Relaxed crystal structures

Sr3WTe5 (Pmmm), relaxed in r2SCAN:
{"group": "Pmmm", "cell": {"a": 4.474, "b": 6.756, "c": 10.082}, "sites": [["Sr", "1a", 0, 0, 0], ["Sr", "2t", 0.5, 0.5, 0.2516], ["W", "1d", 0.5, 0, 0.5], ["Te", "1e", 0, 0.5, 0], ["Te", "2n", 0, 0.2567, 0.5], ["Te", "2s", 0.5, 0, 0.2271]]}

Sr3WTe5 (P-1), relaxed in r2SCAN:
{"group": "P-1", "cell": {"a": 6.546, "b": 6.767, "c": 28.284, "alpha": 86.67, "beta": 87.71, "gamma": 90}, "sites": [["W", "2i", 0.1775, 0.1245, 0.0028], ["W", "2i", 0.1791, 0.6242, 0.0028], ["Te", "2i", 0.0656, 0.3579, 0.0733], ["Te", "2i", 0.0665, 0.8565, 0.0733], ["Te", "2i", 0.5569, 0.1126, 0.0521], ["Te", "2i", 0.5609, 0.6121, 0.0527], ["Sr", "2i", 0.3034, 0.0717, 0.2049], ["Sr", "2i", 0.798, 0.5718, 0.2046], ["Te", "2i", 0.8033, 0.0726, 0.2012], ["Te", "2i", 0.2994, 0.5726, 0.2013], ["Te", "2i", 0.2815, 0.0433, 0.3218], ["Te", "2i", 0.7801, 0.5433, 0.3217], ["Sr", "2i", 0.7817, 0.0436, 0.3207], ["Sr", "2i", 0.2802, 0.5436, 0.3207], ["Sr", "2i", 0.2604, 0.0144, 0.4408], ["Sr", "2i", 0.7601, 0.5144, 0.4407], ["Te", "2i", 0.7605, 0.0145, 0.4402], ["Te", "2i", 0.2602, 0.5145, 0.4403]]}

Sr3WTe5 (I4/mcm), relaxed in r2SCAN:
{"group": "I4/mcm", "cell": {"a": 8.977, "c": 15.44}, "sites": [["Sr", "4a", 0, 0, 0.25], ["Sr", "8h", 0.6536, 0.1536, 0], ["W", "4b", 0, 0.5, 0.25], ["Te", "4c", 0, 0, 0], ["Te", "16l", 0.1577, 0.6577, 0.1439]]}

Sr3WTe5 (I-4), relaxed in r2SCAN:
{"group": "I-4", "cell": {"a": 14.519, "c": 13.024}, "sites": [["W", "8g", 0.0847, 0.0388, 0.0808], ["Te", "8g", 0.0676, 0.8562, 0.1113], ["Te", "8g", 0.3506, 0.933, 0.1241], ["Te", "8g", 0.2122, 0.1948, 0.1238], ["Te", "8g", 0.0929, 0.0321, 0.3026], ["Te", "8g", 0.1543, 0.5459, 0.1212], ["Sr", "8g", 0.2833, 0.7213, 0.1171], ["Sr", "8g", 0.0496, 0.35, 0.1261], ["Sr", "8g", 0.4331, 0.1437, 0.1282]]}

Sr3WTe5 (P2/m), relaxed in r2SCAN:
{"group": "P2/m", "cell": {"a": 6.554, "b": 6.778, "c": 55.909, "beta": 90.29}, "sites": [["Te", "2m", 0.8042, 0, 0.0307], ["Te", "2n", 0.8046, 0.5, 0.0307], ["Te", "4o", 0.316, 0.25, 0.0413], ["W", "4o", 0.7064, 0.2501, 0.0662], ["W", "2m", 1.0626, 0, 0.0691], ["W", "2n", 1.0641, 0.5, 0.0691], ["Te", "2m", 0.4519, 0, 0.094], ["Te", "2n", 0.4559, 0.5, 0.0942], ["Te", "4o", 0.9651, 0.2509, 0.1046], ["Sr", "2m", 0.2387, 0, 0.1709], ["Sr", "2n", 0.733, 0.5, 0.1708], ["Te", "2m", 0.7377, 0, 0.1691], ["Te", "2n", 0.2336, 0.5, 0.169], ["Te", "2m", 0.2393, 0, 0.2299], ["Te", "2n", 0.7377, 0.5, 0.2298], ["Sr", "2m", 0.7392, 0, 0.2294], ["Sr", "2n", 0.2377, 0.5, 0.2293], ["Sr", "2m", 0.2412, 0, 0.2898], ["Sr", "2n", 0.7408, 0.5, 0.2898], ["Te", "2m", 0.7412, 0, 0.2897], ["Te", "2n", 0.2408, 0.5, 0.2896], ["Te", "2m", 0.2437, 0, 0.3498], ["Te", "2n", 0.7435, 0.5, 0.3498], ["Sr", "2m", 0.7437, 0, 0.3498], ["Sr", "2n", 0.2435, 0.5, 0.3498], ["Sr", "2m", 0.2462, 0, 0.4099], ["Sr", "2n", 0.7461, 0.5, 0.4099], ["Te", "2m", 0.7462, 0, 0.4099], ["Te", "2n", 0.2461, 0.5, 0.4099], ["Te", "2m", 0.2487, 0, 0.47], ["Te", "2n", 0.7487, 0.5, 0.47], ["Sr", "2m", 0.7487, 0, 0.47], ["Sr", "2n", 0.2487, 0.5, 0.47]]}

Sr3WTe5 (Pm), relaxed in r2SCAN:
{"group": "Pm", "cell": {"a": 6.553, "b": 6.779, "c": 55.912, "beta": 90.49}, "sites": [["Te", "1a", 0.7212, 0, 0.0297], ["Te", "1b", 0.7218, 0.5, 0.0297], ["Te", "2c", 0.2321, 0.2501, 0.0404], ["W", "2c", 0.6236, 0.2501, 0.0652], ["W", "1a", 0.98, 0, 0.0682], ["W", "1b", 0.9815, 0.5, 0.0682], ["Te", "1a", 0.3702, 0, 0.093], ["Te", "1b", 0.3744, 0.5, 0.0933], ["Te", "2c", 0.8832, 0.2508, 0.1037], ["Te", "1a", 0.2846, 0, 0.9684], ["Te", "1b", 0.2851, 0.5, 0.9684], ["Te", "2c", 0.7946, 0.2501, 0.9577], ["W", "2c", 0.1824, 0.2501, 0.9328], ["W", "1a", 0.5383, 0, 0.9299], ["W", "1b", 0.5397, 0.5, 0.9299], ["Te", "1a", 0.9248, 0, 0.9051], ["Te", "1b", 0.9288, 0.5, 0.9048], ["Te", "2c", 0.4364, 0.2509, 0.8944], ["Sr", "1a", 0.15, 0, 0.17], ["Sr", "1b", 0.6444, 0.5, 0.1698], ["Te", "1a", 0.6491, 0, 0.1682], ["Te", "1b", 0.145, 0.5, 0.1681], ["Te", "1a", 0.1525, 0, 0.2289], ["Te", "1b", 0.651, 0.5, 0.2289], ["Sr", "1a", 0.6525, 0, 0.2284], ["Sr", "1b", 0.1509, 0.5, 0.2284], ["Sr", "1a", 0.1563, 0, 0.2889], ["Sr", "1b", 0.6559, 0.5, 0.2889], ["Te", "1a", 0.6563, 0, 0.2887], ["Te", "1b", 0.1558, 0.5, 0.2887], ["Te", "1a", 0.1605, 0, 0.3489], ["Te", "1b", 0.6604, 0.5, 0.3489], ["Sr", "1a", 0.6605, 0, 0.3488], ["Sr", "1b", 0.1604, 0.5, 0.3488], ["Sr", "1a", 0.1648, 0, 0.409], ["Sr", "1b", 0.6648, 0.5, 0.4089], ["Te", "1a", 0.6648, 0, 0.4089], ["Te", "1b", 0.1648, 0.5, 0.4089], ["Te", "1a", 0.1692, 0, 0.469], ["Te", "1b", 0.6691, 0.5, 0.469], ["Sr", "1a", 0.6692, 0, 0.469], ["Sr", "1b", 0.1691, 0.5, 0.469], ["Sr", "1a", 0.1735, 0, 0.5291], ["Sr", "1b", 0.6735, 0.5, 0.5291], ["Te", "1a", 0.6735, 0, 0.5291], ["Te", "1b", 0.1735, 0.5, 0.5291], ["Te", "1a", 0.1779, 0, 0.5892], ["Te", "1b", 0.6779, 0.5, 0.5892], ["Sr", "1a", 0.6779, 0, 0.5891], ["Sr", "1b", 0.1779, 0.5, 0.5891], ["Sr", "1a", 0.1823, 0, 0.6493], ["Sr", "1b", 0.6822, 0.5, 0.6493], ["Te", "1a", 0.6823, 0, 0.6492], ["Te", "1b", 0.1822, 0.5, 0.6492], ["Te", "1a", 0.1869, 0, 0.7094], ["Te", "1b", 0.6864, 0.5, 0.7094], ["Sr", "1a", 0.6868, 0, 0.7092], ["Sr", "1b", 0.1864, 0.5, 0.7092], ["Sr", "1a", 0.1918, 0, 0.7697], ["Sr", "1b", 0.6902, 0.5, 0.7697], ["Te", "1a", 0.6917, 0, 0.7692], ["Te", "1b", 0.1902, 0.5, 0.7692], ["Te", "1a", 0.1971, 0, 0.8299], ["Te", "1b", 0.693, 0.5, 0.83], ["Sr", "1a", 0.6978, 0, 0.8281], ["Sr", "1b", 0.1922, 0.5, 0.8283]]}

Sr3WTe5 (P-1), relaxed in r2SCAN+rVV10:
{"group": "P-1", "cell": {"a": 6.523, "b": 6.728, "c": 27.559, "alpha": 86.6, "beta": 87.61, "gamma": 90}, "sites": [["W", "2i", 0.1772, 0.1246, 0.0028], ["W", "2i", 0.1799, 0.6242, 0.0028], ["Te", "2i", 0.0647, 0.358, 0.0753], ["Te", "2i", 0.0662, 0.8555, 0.0753], ["Te", "2i", 0.5546, 0.1122, 0.0535], ["Te", "2i", 0.561, 0.6117, 0.0544], ["Sr", "2i", 0.3064, 0.0734, 0.198], ["Sr", "2i", 0.7987, 0.5733, 0.1977], ["Te", "2i", 0.8052, 0.0738, 0.196], ["Te", "2i", 0.3004, 0.5738, 0.1965], ["Te", "2i", 0.283, 0.0443, 0.318], ["Te", "2i", 0.7811, 0.5442, 0.3179], ["Sr", "2i", 0.7831, 0.0443, 0.3175], ["Sr", "2i", 0.2812, 0.5443, 0.3177], ["Sr", "2i", 0.2609, 0.0147, 0.4394], ["Sr", "2i", 0.7605, 0.5147, 0.4393], ["Te", "2i", 0.7609, 0.0148, 0.4392], ["Te", "2i", 0.2605, 0.5148, 0.4393]]}
